Relaxed point defects in Ba5Sc6O14 (Cmc21)

Each is one defect in a periodic cell, named by the atoms that it adds and removes. Nearby atoms may have rearranged, and its site needn't be the most stable one. Unless it was free, the lattice is the bulk crystal's, which may come from another functional.

Mn in place of one Sc atom (Ba20MnO56Sc23, charge +1, atomic moments summing to 2.9 μB), loosely relaxed in r2SCAN:
100
Lattice="0 -12.1874 0 12.9332 0 0 6.4666 -6.0937 11.6644" pbc="T T T"
Ba 12.92 -11.953 0.01
Ba 6.344 -5.938 0.047
Ba 1.821 -8.205 0.521
Ba 11.128 -8.169 0.503
Ba 4.686 -2.125 0.533
Ba 8.283 -1.98 0.605
O 6.501 -12.115 1.178
O 12.93 -6.035 1.151
O 12.929 -9.813 1.509
O 6.537 -3.755 1.462
O 3.707 -6.423 1.846
O 9.298 -6.402 1.841
O 2.879 -12.532 1.861
O 10.105 -12.51 1.898
O 9.33 -9.453 1.947
O 2.846 -3.406 1.928
O 10.108 -3.362 1.926
O 3.626 -9.494 1.966
O 6.466 -7.812 2.009
O 12.956 -1.662 2.011
Sc 8.297 -7.917 2.723
Sc 1.847 -1.847 2.715
Sc 11.14 -1.834 2.737
Sc 4.651 -7.959 2.753
Sc 6.481 -11.991 3.132
Sc 3.118 -11.019 3.123
Sc 9.835 -10.969 3.117
Sc 12.956 -5.921 3.112
Sc 3.381 -4.914 3.096
Sc 9.605 -4.888 3.086
Sc 12.943 -9.721 3.439
Sc 6.517 -3.647 3.396
O 6.525 -13.885 3.745
O 12.959 -7.78 3.82
O 4.798 -11.441 4.102
O 8.149 -11.391 4.09
O 11.29 -5.307 4.059
O 14.637 -5.346 4.071
O 4.852 -4.276 4.306
O 8.155 -4.29 4.331
O 11.292 -10.367 4.36
O 14.584 -10.41 4.351
O 10.953 -13.99 4.681
O 14.977 -13.971 4.663
O 4.452 -7.885 4.696
O 8.477 -7.871 4.667
Ba 4.514 -13.792 5.522
Ba 8.512 -13.698 5.549
Ba 10.91 -7.581 5.551
Ba 14.947 -7.609 5.602
Ba 12.986 -12.442 5.831
Ba 6.483 -6.313 5.853
Ba 4.651 -10.093 6.372
Ba 8.28 -10.076 6.383
Ba 11.112 -3.999 6.368
Ba 14.736 -4.001 6.356
O 6.404 -12.225 6.992
O 12.95 -6.149 7.015
O 12.945 -14.559 7.345
O 6.451 -8.459 7.338
O 10.097 -11.845 7.716
O 15.516 -11.78 7.701
O 9.29 -5.78 7.702
O 16.536 -5.813 7.729
O 9.285 -14.9 7.763
O 16.532 -14.866 7.782
O 10.182 -8.821 7.771
O 6.436 -4.412 7.843
O 15.702 -8.917 7.866
O 13.057 -10.659 7.989
Mn 14.731 -10.37 8.494
Sc 8.268 -16.449 8.555
Sc 17.544 -16.45 8.559
Sc 11.141 -10.379 8.585
Sc 9.779 -13.382 8.934
Sc 15.956 -13.359 8.924
Sc 6.417 -12.355 8.942
Sc 9.602 -7.307 8.928
Sc 16.253 -7.325 8.984
Sc 12.933 -6.258 8.973
Sc 12.889 -14.644 9.27
Sc 6.464 -8.548 9.266
O 12.895 -16.579 9.649
O 6.448 -10.491 9.634
O 8.085 -12.976 9.891
O 17.626 -12.88 9.867
O 11.27 -6.883 9.922
O 14.601 -6.834 9.952
O 8.14 -7.924 10.148
O 11.245 -13.956 10.175
O 14.546 -13.973 10.182
O 15.005 -10.267 10.188
O 17.737 -7.906 10.186
O 8.463 -16.494 10.498
O 17.378 -16.476 10.498
O 10.91 -10.424 10.502
Ba 10.895 -16.801 11.424
Ba 14.928 -16.691 11.4
Ba 8.459 -10.679 11.387
Ba 17.392 -10.634 11.389

Mn in place of one Sc atom (Ba20MnO56Sc23, charge +3, atomic moments summing to 1.1 μB), loosely relaxed in r2SCAN:
100
Lattice="0 -12.1874 0 12.9332 0 0 6.4666 -6.0937 11.6644" pbc="T T T"
Ba 12.938 -11.98 0.043
Ba 6.242 -5.995 0.138
Ba 1.855 -8.165 0.531
Ba 11.149 -8.201 0.536
Ba 4.679 -2.116 0.56
Ba 8.271 -1.963 0.652
O 12.929 -6.007 1.139
O 6.488 -12.076 1.158
O 12.972 -9.817 1.501
O 6.544 -3.77 1.457
O 3.798 -6.423 1.847
O 2.834 -12.537 1.86
O 10.097 -12.533 1.899
O 9.32 -6.431 1.875
O 2.848 -3.411 1.942
O 10.087 -3.376 1.921
O 3.607 -9.495 1.974
O 9.346 -9.478 1.953
O 6.481 -7.906 2.038
O 12.943 -1.709 1.985
Sc 8.315 -7.95 2.723
Sc 1.824 -1.865 2.71
Sc 11.135 -1.859 2.722
Sc 4.664 -7.995 2.773
Sc 6.47 -11.966 3.124
Sc 3.082 -11.02 3.123
Sc 9.831 -10.995 3.128
Sc 12.948 -5.898 3.106
Sc 3.393 -4.923 3.096
Sc 9.599 -4.892 3.101
Sc 12.938 -9.715 3.433
Sc 6.51 -3.649 3.389
O 6.514 -13.875 3.687
O 12.931 -7.767 3.792
O 4.778 -11.446 4.087
O 8.136 -11.389 4.101
O 14.647 -5.368 4.067
O 11.291 -5.283 4.076
O 4.844 -4.261 4.315
O 8.143 -4.291 4.34
O 11.299 -10.399 4.356
O 14.573 -10.39 4.369
O 10.946 -13.97 4.678
O 14.948 -13.954 4.673
O 4.449 -7.896 4.719
O 8.483 -7.881 4.693
Ba 4.519 -13.813 5.49
Ba 8.472 -13.732 5.518
Ba 10.924 -7.578 5.556
Ba 14.915 -7.634 5.553
Ba 12.891 -12.418 5.807
Ba 6.473 -6.296 5.874
Ba 4.686 -10.092 6.32
Ba 14.713 -3.999 6.348
Ba 8.328 -10.099 6.405
Ba 11.118 -3.976 6.38
O 6.424 -12.235 6.986
O 12.937 -6.177 7.009
O 6.454 -8.47 7.336
O 12.95 -14.516 7.358
O 10.293 -11.817 7.716
O 15.559 -11.702 7.743
O 16.539 -5.818 7.732
O 9.286 -5.746 7.707
O 9.292 -14.86 7.758
O 16.519 -14.857 7.774
O 10.172 -8.795 7.795
O 6.436 -4.37 7.823
O 13.184 -10.334 7.918
O 15.636 -8.994 7.869
Sc 8.266 -16.407 8.525
Sc 17.546 -16.439 8.538
Mn 14.777 -10.364 8.475
Sc 11.202 -10.291 8.599
Sc 9.831 -13.345 8.919
Sc 6.43 -12.374 8.942
Sc 9.568 -7.281 8.942
Sc 15.965 -13.383 8.955
Sc 16.235 -7.309 8.983
Sc 12.91 -6.283 8.978
Sc 12.899 -14.662 9.279
Sc 6.432 -8.558 9.264
O 12.904 -16.602 9.632
O 6.427 -10.503 9.618
O 8.132 -12.929 9.867
O 17.636 -12.917 9.878
O 11.242 -6.874 9.934
O 14.581 -6.889 9.946
O 14.904 -10.457 10.118
O 8.095 -7.899 10.148
O 11.246 -13.985 10.185
O 14.562 -14.002 10.192
O 17.676 -7.945 10.169
O 8.452 -16.486 10.491
O 17.382 -16.5 10.482
O 10.933 -10.405 10.492
Ba 10.902 -16.776 11.43
Ba 14.927 -16.696 11.41
Ba 17.431 -10.671 11.437
Ba 8.447 -10.617 11.374

Mn in place of one Sc atom (Ba20MnO56Sc23, charge +4, atomic moments summing to 3.6 μB), loosely relaxed in r2SCAN:
100
Lattice="0 -12.1874 0 12.9332 0 0 6.4666 -6.0937 11.6644" pbc="T T T"
Ba 12.928 -12.102 0.046
Ba 6.461 -5.972 0.104
Ba 1.862 -8.119 0.519
Ba 11.072 -8.125 0.519
Ba 4.672 -2.111 0.572
Ba 8.26 -2.109 0.57
O 6.466 -12.102 1.166
O 12.931 -6.1 1.169
O 6.466 -3.778 1.521
O 2.769 -12.524 1.816
O 10.163 -12.524 1.815
O 12.935 -9.86 1.807
O 3.562 -9.532 1.945
O 9.371 -9.533 1.949
O 3.666 -6.499 1.863
O 9.268 -6.5 1.867
O 10.085 -3.425 1.948
O 12.933 -1.818 1.947
O 6.467 -7.934 2.035
O 2.845 -3.426 1.95
Sc 4.641 -8.024 2.738
Sc 8.29 -8.024 2.738
Sc 1.808 -1.885 2.695
Sc 11.123 -1.885 2.698
Sc 6.464 -11.973 3.129
Sc 3.057 -11.05 3.065
Sc 9.875 -11.055 3.067
Sc 12.931 -5.932 3.1
Sc 3.371 -4.956 3.091
Sc 9.558 -4.953 3.091
Sc 6.464 -3.641 3.444
Mn 12.934 -9.647 3.454
O 6.462 -13.859 3.75
O 12.93 -7.955 3.759
O 4.732 -11.407 4.046
O 8.196 -11.408 4.045
O 11.27 -5.381 4.054
O 14.593 -5.386 4.053
O 11.546 -10.295 4.188
O 14.322 -10.292 4.19
O 4.805 -4.328 4.334
O 8.125 -4.324 4.334
O 10.93 -13.853 4.637
O 14.933 -13.857 4.64
O 4.413 -7.935 4.694
O 8.519 -7.935 4.695
Ba 4.473 -13.723 5.557
Ba 8.457 -13.73 5.552
Ba 10.914 -7.572 5.659
Ba 14.948 -7.58 5.657
Ba 12.929 -12.417 5.891
Ba 6.457 -6.291 5.857
Ba 4.678 -10.11 6.406
Ba 8.257 -10.114 6.406
Ba 11.13 -3.958 6.356
Ba 14.739 -3.968 6.357
O 6.467 -12.253 6.98
O 12.935 -6.161 6.984
O 6.468 -8.44 7.327
O 12.935 -14.547 7.358
O 10.191 -11.839 7.673
O 15.683 -11.84 7.677
O 12.936 -10.311 7.703
O 9.333 -5.74 7.738
O 16.549 -5.741 7.734
O 9.297 -14.887 7.776
O 16.572 -14.89 7.777
O 10.06 -8.802 7.788
O 15.807 -8.802 7.79
O 6.469 -4.383 7.799
Sc 8.272 -16.423 8.542
Sc 17.601 -16.422 8.547
Sc 11.154 -10.304 8.521
Sc 14.716 -10.306 8.521
Sc 9.849 -13.364 8.917
Sc 16.017 -13.369 8.918
Sc 6.465 -12.388 8.949
Sc 9.569 -7.287 8.966
Sc 16.301 -7.284 8.965
Sc 12.934 -6.295 8.967
Sc 12.933 -14.674 9.29
Sc 6.466 -8.552 9.251
O 12.933 -16.621 9.648
O 6.464 -10.504 9.588
O 8.165 -12.93 9.899
O 17.701 -12.933 9.902
O 11.267 -6.904 9.923
O 14.603 -6.899 9.922
O 11.266 -14.004 10.181
O 14.599 -14.006 10.182
O 8.093 -7.869 10.192
O 17.773 -7.869 10.193
O 8.382 -16.469 10.54
O 17.485 -16.469 10.542
O 10.969 -10.421 10.494
O 14.895 -10.422 10.495
Ba 10.912 -16.785 11.392
Ba 14.955 -16.781 11.393
Ba 8.472 -10.611 11.369
Ba 17.391 -10.614 11.369

Na in place of one Sc atom (Ba20NaO56Sc23, charge -2), loosely relaxed in r2SCAN:
100
Lattice="0 -12.1874 0 12.9332 0 0 6.4666 -6.0937 11.6644" pbc="T T T"
Ba 0.086 -12.007 0.042
Ba 1.82 -8.273 0.549
Ba 4.671 -2.209 0.506
Ba 8.318 -2.07 0.527
Ba 11.165 -8.232 0.559
O 6.569 -12.202 1.143
O 12.892 -6.002 1.154
O 6.537 -3.76 1.524
O 2.911 -12.677 1.583
O 12.944 -9.883 1.552
O 3.684 -9.335 1.817
O 3.642 -6.357 1.799
O 10.151 -12.524 1.875
O 9.293 -9.477 1.94
O 9.386 -6.425 1.882
O 2.845 -3.437 1.944
O 6.498 -7.687 1.99
O 10.112 -3.375 1.952
O 12.975 -1.714 1.989
Sc 1.913 -1.791 2.648
Sc 4.64 -7.899 2.673
Sc 8.299 -7.906 2.711
Sc 11.165 -1.844 2.731
Sc 6.527 -12.04 3.13
Sc 9.856 -10.991 3.102
Sc 12.904 -5.885 3.109
Sc 3.355 -4.925 3.119
Sc 9.59 -4.886 3.114
Na 3.043 -10.998 3.153
Sc 12.945 -9.711 3.505
Sc 6.494 -3.656 3.451
O 6.56 -13.92 3.823
O 12.834 -7.742 3.76
O 4.998 -11.437 4.132
O 8.214 -11.446 4.093
O 11.262 -5.266 4.102
O 14.584 -5.334 4.062
O 4.825 -4.296 4.345
O 11.256 -10.357 4.367
O 8.129 -4.343 4.361
O 14.994 -13.951 4.629
O 14.447 -10.175 4.648
O 4.405 -7.762 4.638
O 10.983 -13.976 4.675
O 8.433 -7.862 4.662
Ba 4.486 -13.64 5.507
Ba 8.538 -13.693 5.587
Ba 10.861 -7.582 5.562
Ba 14.874 -7.632 5.551
Ba 13.067 -12.377 5.851
Ba 6.395 -6.32 5.852
Ba 4.501 -10.044 6.192
Ba 8.185 -10.096 6.34
Ba 14.841 -3.982 6.317
Ba 11.19 -3.962 6.379
O 6.484 -12.27 7.022
O 12.931 -6.084 7.018
O 6.345 -8.483 7.309
O 13.049 -14.584 7.355
O 15.718 -11.878 7.701
O 9.976 -11.846 7.659
O 10.037 -8.823 7.718
O 9.372 -5.779 7.686
O 16.621 -5.74 7.706
O 9.356 -14.904 7.786
O 16.622 -14.882 7.764
O 15.697 -8.774 7.785
O 6.515 -4.419 7.848
O 12.886 -10.566 7.908
Sc 11.038 -10.368 8.527
Sc 8.345 -16.462 8.554
Sc 17.628 -16.422 8.574
Sc 14.725 -10.35 8.557
Sc 16.03 -13.404 8.933
Sc 9.78 -13.342 8.934
Sc 9.577 -7.319 8.917
Sc 16.267 -7.267 8.921
Sc 6.437 -12.369 8.964
Sc 12.9 -6.239 8.974
Sc 6.397 -8.58 9.239
Sc 12.907 -14.668 9.283
O 12.796 -16.593 9.73
O 6.444 -10.509 9.663
O 8.094 -12.987 9.926
O 17.695 -12.974 9.926
O 11.284 -7.012 9.87
O 14.602 -6.807 9.902
O 11.351 -13.727 10.069
O 8.047 -7.857 10.079
O 14.59 -14.061 10.175
O 17.693 -7.918 10.17
O 8.482 -16.513 10.491
O 17.408 -16.483 10.511
O 10.841 -10.412 10.467
O 14.918 -10.418 10.495
Ba 14.927 -16.727 11.394
Ba 8.44 -10.706 11.44
Ba 17.344 -10.685 11.401
Ba 12.892 -11.96 11.638
Ba 10.821 -17.02 11.656

Na in place of one Sc atom (Ba20NaO56Sc23), loosely relaxed in r2SCAN:
100
Lattice="0 -12.1874 0 12.9332 0 0 6.4666 -6.0937 11.6644" pbc="T T T"
Ba 12.908 -11.906 0.054
Ba 6.042 -5.967 0.079
Ba 11.148 -8.113 0.481
Ba 4.673 -2.062 0.54
Ba 1.79 -8.218 0.593
Ba 8.261 -1.673 0.794
O 6.499 -11.911 1.234
O 12.863 -5.943 1.171
O 6.595 -3.702 1.385
O 12.889 -9.787 1.571
O 3.776 -6.432 1.806
O 9.286 -6.346 1.799
O 2.888 -12.56 1.931
O 9.355 -9.392 1.944
O 2.892 -3.437 1.914
O 10.076 -3.297 1.895
O 10.203 -12.46 1.974
O 3.598 -9.496 1.978
O 6.458 -7.884 1.99
O 12.968 -1.758 1.959
Sc 8.302 -7.869 2.698
Sc 1.852 -1.907 2.695
Sc 4.647 -7.99 2.77
Sc 11.174 -1.84 2.763
Sc 3.108 -11.009 3.148
Sc 9.849 -10.897 3.134
Sc 12.939 -5.885 3.133
Sc 3.407 -4.944 3.089
Sc 9.596 -4.84 3.053
Sc 6.454 -11.869 3.185
Sc 6.528 -3.591 3.336
Sc 12.927 -9.687 3.499
O 6.533 -13.813 3.658
O 12.965 -7.741 3.848
O 11.27 -5.264 4.048
O 8.165 -11.339 4.104
O 14.657 -5.358 4.06
O 4.78 -11.339 4.164
O 4.903 -4.305 4.243
O 8.141 -4.246 4.289
O 14.571 -10.407 4.381
O 11.268 -10.3 4.416
O 14.94 -14.089 4.629
O 8.477 -7.825 4.64
O 10.964 -13.993 4.701
O 4.391 -7.806 4.684
Ba 4.451 -13.738 5.532
Ba 8.504 -13.665 5.566
Ba 10.903 -7.581 5.574
Ba 14.948 -7.56 5.657
Ba 13.115 -12.529 5.822
Ba 6.433 -6.371 5.792
Ba 8.262 -10.052 6.409
Ba 11.121 -4.026 6.392
Ba 14.756 -4.023 6.386
Ba 4.475 -10.196 6.558
O 6.398 -12.199 6.989
O 12.973 -6.128 7.026
O 12.944 -14.631 7.212
O 15.787 -12.249 7.314
O 6.395 -8.491 7.315
O 16.731 -15.057 7.728
O 9.138 -15.046 7.741
O 10.433 -8.996 7.749
O 9.443 -5.954 7.735
O 16.469 -5.918 7.743
O 9.652 -11.949 7.858
O 15.395 -8.88 7.911
O 6.483 -4.832 7.997
Na 14.463 -10.862 8.466
Sc 17.585 -16.633 8.596
O 12.598 -11.967 8.62
Sc 8.314 -4.495 8.588
Sc 11.034 -10.738 8.655
Sc 16.084 -13.486 8.777
Sc 6.4 -12.282 8.946
Sc 9.827 -7.488 8.93
Sc 9.545 -13.571 9.003
Sc 12.99 -6.075 8.993
Sc 12.819 -14.215 9.102
O 16.047 -9.471 9.126
Sc 16.235 -7.345 9.115
Sc 6.511 -8.447 9.24
O 12.885 -16.347 9.514
O 6.424 -10.403 9.647
O 17.613 -12.776 9.864
O 7.92 -13.053 10.01
O 11.384 -6.811 9.965
O 14.571 -13.898 10.063
O 8.269 -7.985 10.079
O 14.626 -6.685 10.071
O 11.061 -14.06 10.213
O 17.905 -7.606 10.207
O 8.478 -16.466 10.523
O 17.344 -16.401 10.521
O 10.799 -10.364 10.548
Ba 14.835 -16.39 11.309
Ba 17.383 -10.546 11.348
Ba 10.964 -16.638 11.353
Ba 8.393 -10.629 11.401

Na in place of one Sc atom (Ba20NaO56Sc23, charge +2), loosely relaxed in r2SCAN:
100
Lattice="0 -12.1874 0 12.9332 0 0 6.4666 -6.0937 11.6644" pbc="T T T"
Ba 6.435 -6.04 0.152
Ba 1.976 -8.041 0.505
Ba 4.772 -2.241 0.456
Ba 11.167 -8.16 0.575
Ba 8.25 -2.177 0.557
O 6.469 -12.221 1.183
O 13.041 -6.121 1.233
O 10.132 -12.611 1.532
O 2.949 -12.688 1.575
O 12.946 -9.896 1.596
O 6.51 -3.871 1.62
O 12.965 -2.054 1.792
O 9.226 -6.542 1.885
O 2.983 -3.45 1.904
O 3.809 -6.61 2.047
O 9.638 -9.576 2.123
O 6.511 -8.355 2.1
O 10.06 -3.43 2.066
O 3.272 -9.648 2.322
Sc 1.861 -1.924 2.525
Sc 11.164 -1.838 2.533
O 12.501 -10.681 2.744
Sc 8.382 -8.152 2.81
Sc 4.668 -8.245 2.894
Sc 10.03 -11.342 3.031
Sc 6.509 -12.022 3.123
Sc 3.529 -4.929 3.107
Sc 3.003 -11.53 3.152
Sc 13.065 -5.818 3.206
Sc 9.595 -5.037 3.16
Na 14.161 -9.206 3.286
O 13.657 -11.382 3.389
Sc 6.599 -3.637 3.53
O 6.613 -13.874 3.869
O 8.256 -11.39 3.951
O 4.79 -11.497 4.058
O 13.244 -7.526 4.099
O 11.314 -5.296 4.13
O 14.724 -4.994 4.099
O 10.882 -12.901 4.191
O 15.237 -13.25 4.286
O 4.927 -4.295 4.398
O 8.251 -4.326 4.462
O 8.659 -7.856 4.723
O 4.536 -7.977 4.811
Ba 4.567 -13.795 5.607
Ba 8.6 -13.562 5.591
Ba 11.204 -7.66 5.603
Ba 15.208 -7.188 5.766
Ba 12.969 -12.341 5.93
Ba 6.629 -6.252 5.947
Ba 8.237 -9.988 6.309
Ba 4.649 -10.111 6.417
Ba 10.865 -4.214 6.524
Ba 14.554 -3.927 6.503
O 6.459 -12.244 6.979
O 12.809 -6.001 7.119
O 12.662 -14.553 7.319
O 6.467 -8.437 7.348
O 10.147 -11.827 7.579
O 15.537 -11.791 7.626
O 12.862 -10.232 7.635
O 9.212 -14.82 7.832
O 16.375 -14.804 7.8
O 10.035 -8.755 7.76
O 15.78 -8.727 7.819
O 9.054 -5.681 7.814
O 16.36 -5.665 7.794
O 6.315 -4.278 7.906
Sc 11.077 -10.295 8.508
Sc 14.649 -10.228 8.534
Sc 17.424 -16.333 8.621
Sc 8.119 -16.297 8.676
Sc 9.781 -13.268 8.929
Sc 15.884 -13.255 8.948
Sc 6.393 -12.357 8.943
Sc 9.456 -7.264 8.941
Sc 16.201 -7.218 9.048
Sc 12.838 -6.22 9.073
Sc 12.745 -14.647 9.298
Sc 6.366 -8.551 9.269
O 6.319 -10.493 9.619
O 12.816 -16.558 9.779
O 17.618 -12.919 9.886
O 8.097 -12.847 9.898
O 11.127 -6.824 9.93
O 14.497 -6.874 9.997
O 14.381 -13.878 10.111
O 11.136 -13.946 10.242
O 8.024 -7.921 10.17
O 17.697 -7.825 10.208
O 10.883 -10.492 10.441
O 14.877 -10.438 10.464
O 8.321 -16.374 10.617
O 17.298 -16.441 10.56
Ba 17.306 -10.666 11.419
Ba 8.379 -10.532 11.359
Ba 19.306 -18.105 11.64
Ba 10.766 -16.85 11.567
Ba 14.857 -16.711 11.556

Na in place of one Sc atom (Ba20NaO56Sc23, charge -1, atomic moments summing to 0.8 μB), relaxed in r2SCAN:
100
Lattice="0 -12.1874 0 12.9332 0 0 6.4666 -6.0937 11.6644" pbc="T T T"
Ba 12.934 -12.01 0.01
Ba 4.654 -2.1 0.528
Ba 8.283 -2.099 0.528
Ba 1.803 -8.122 0.628
Ba 11.134 -8.122 0.629
O 6.467 -12.169 1.129
O 12.934 -5.876 1.069
O 12.936 -9.851 1.441
O 6.469 -3.724 1.507
O 3.641 -6.395 1.845
O 9.295 -6.395 1.845
O 2.818 -12.507 1.896
O 10.117 -12.506 1.896
O 2.831 -3.386 1.937
O 10.105 -3.385 1.937
O 3.636 -9.444 1.955
O 9.301 -9.444 1.956
O 6.468 -7.757 1.964
O 12.934 -1.661 2.001
Sc 4.66 -7.902 2.714
Sc 8.276 -7.902 2.714
Sc 1.821 -1.84 2.736
Sc 11.114 -1.84 2.736
Sc 12.934 -5.904 3.033
Sc 6.468 -12.044 3.095
Sc 3.344 -4.9 3.112
Sc 9.592 -4.899 3.111
Sc 3.129 -10.964 3.159
Sc 9.808 -10.963 3.16
O 12.935 -7.82 3.386
Sc 6.468 -3.635 3.44
Na 12.939 -10.021 3.591
O 6.468 -13.893 3.82
O 4.844 -11.419 4.059
O 8.093 -11.418 4.059
O 11.269 -5.363 4.059
O 14.6 -5.363 4.059
O 4.812 -4.294 4.338
O 8.124 -4.294 4.338
O 10.992 -10.413 4.598
O 14.882 -10.413 4.6
O 10.931 -14.031 4.677
O 14.936 -14.032 4.677
O 4.467 -7.814 4.652
O 8.469 -7.814 4.652
Ba 10.997 -7.811 5.37
Ba 14.872 -7.809 5.37
Ba 4.438 -13.695 5.577
Ba 8.497 -13.694 5.577
Ba 12.933 -12.422 5.839
Ba 6.467 -6.29 5.868
Ba 4.611 -10.083 6.31
Ba 8.323 -10.081 6.308
Ba 11.107 -4.066 6.367
Ba 14.76 -4.067 6.368
O 6.468 -12.259 7.013
O 12.935 -6.179 6.989
O 12.934 -14.58 7.335
O 6.466 -8.453 7.31
O 10.045 -11.856 7.733
O 15.823 -11.856 7.735
O 10.141 -8.781 7.723
O 15.726 -8.781 7.723
O 9.283 -5.719 7.743
O 16.588 -5.72 7.742
O 9.304 -14.89 7.788
O 16.566 -14.891 7.788
O 12.934 -10.6 7.867
O 6.469 -4.387 7.87
Sc 11.105 -10.35 8.533
Sc 14.762 -10.35 8.534
Sc 8.278 -16.409 8.607
Sc 17.592 -16.409 8.607
Sc 9.599 -7.286 8.894
Sc 16.27 -7.286 8.893
Sc 12.934 -6.282 8.943
Sc 9.808 -13.383 8.962
Sc 16.062 -13.384 8.962
Sc 6.468 -12.369 8.965
Sc 6.467 -8.551 9.228
Sc 12.934 -14.663 9.262
O 12.934 -16.604 9.643
O 6.468 -10.486 9.607
O 8.131 -12.966 9.945
O 17.739 -12.967 9.946
O 11.258 -6.865 9.905
O 14.611 -6.864 9.904
O 8.115 -7.864 10.132
O 17.752 -7.866 10.133
O 11.291 -13.979 10.172
O 14.578 -13.98 10.171
O 10.929 -10.376 10.481
O 14.937 -10.375 10.482
O 8.445 -16.465 10.561
O 17.424 -16.464 10.56
Ba 10.903 -16.752 11.425
Ba 14.967 -16.752 11.426
Ba 8.473 -10.618 11.373
Ba 17.394 -10.619 11.373
Ba 12.934 -11.948 11.649

Na in place of one Sc atom (Ba20NaO56Sc23, charge +1, atomic moments summing to 0.9 μB), loosely relaxed in r2SCAN:
100
Lattice="0 -12.1874 0 12.9332 0 0 6.4666 -6.0937 11.6644" pbc="T T T"
Ba 12.936 -11.938 0.044
Ba 6.133 -6.04 0.201
Ba 11.149 -8.157 0.486
Ba 1.814 -8.205 0.571
Ba 4.704 -2.038 0.569
Ba 8.289 -1.757 0.743
O 12.883 -5.923 1.15
O 6.519 -11.974 1.195
O 6.598 -3.718 1.424
O 12.929 -9.815 1.56
O 3.821 -6.443 1.845
O 9.24 -6.374 1.794
O 2.866 -12.545 1.898
O 10.216 -12.502 1.928
O 9.391 -9.446 1.939
O 2.943 -3.415 1.921
O 10.068 -3.349 1.899
O 12.981 -1.829 1.932
O 3.565 -9.49 1.99
O 6.483 -7.999 1.997
Sc 8.326 -7.933 2.706
Sc 1.867 -1.909 2.686
Sc 11.182 -1.885 2.724
Sc 4.674 -8.022 2.785
Sc 6.488 -11.874 3.15
Sc 3.083 -11.014 3.147
Sc 9.897 -10.949 3.121
Sc 12.947 -5.856 3.12
Sc 3.438 -4.932 3.092
Sc 9.563 -4.878 3.065
Sc 6.521 -3.572 3.373
Sc 12.943 -9.672 3.488
O 6.524 -13.798 3.679
O 12.957 -7.72 3.795
O 11.262 -5.263 4.035
O 14.655 -5.291 4.027
O 8.201 -11.355 4.076
O 4.801 -11.327 4.089
O 4.901 -4.29 4.276
O 8.142 -4.234 4.313
O 14.557 -10.414 4.4
O 11.303 -10.334 4.418
O 14.942 -14.024 4.624
O 8.529 -7.809 4.637
O 11.005 -13.975 4.665
O 4.494 -7.831 4.701
Ba 8.512 -13.69 5.538
Ba 4.462 -13.67 5.558
Ba 10.945 -7.543 5.576
Ba 14.999 -7.538 5.607
Ba 13.05 -12.56 5.712
Ba 6.512 -6.296 5.821
Ba 4.688 -10.047 6.424
Ba 8.346 -10.045 6.37
Ba 11.132 -3.986 6.37
Ba 14.81 -4.012 6.375
O 6.564 -12.211 6.981
O 12.957 -6.12 7.018
O 12.975 -14.576 7.283
O 6.576 -8.425 7.341
O 15.964 -12.115 7.356
O 15.83 -8.706 7.743
O 9.407 -5.795 7.732
O 16.51 -5.738 7.743
O 9.255 -14.902 7.764
O 16.699 -14.94 7.752
O 9.978 -11.82 7.818
O 10.339 -8.836 7.813
O 6.516 -4.612 7.933
Na 14.751 -10.47 8.017
O 12.871 -11.703 8.482
Sc 8.331 -16.498 8.586
Sc 17.623 -16.492 8.589
Sc 11.086 -10.44 8.693
Sc 16.077 -13.392 8.814
Sc 6.446 -12.313 8.931
Sc 9.712 -13.414 8.982
Sc 9.677 -7.318 8.96
Sc 16.249 -7.286 8.966
Sc 12.956 -6.192 8.979
Sc 12.918 -14.507 9.216
Sc 6.486 -8.493 9.261
O 13.114 -10.739 9.466
O 12.928 -16.477 9.588
O 6.452 -10.443 9.622
O 17.665 -12.811 9.894
O 8.051 -12.962 9.967
O 11.307 -6.817 9.972
O 14.58 -6.836 10
O 14.599 -13.933 10.116
O 11.218 -13.963 10.179
O 8.174 -7.898 10.154
O 17.732 -7.925 10.198
O 17.417 -16.453 10.539
O 8.508 -16.439 10.535
O 10.754 -10.39 10.594
Ba 14.937 -16.552 11.335
Ba 10.964 -16.674 11.415
Ba 8.369 -10.606 11.45
Ba 17.487 -10.606 11.431
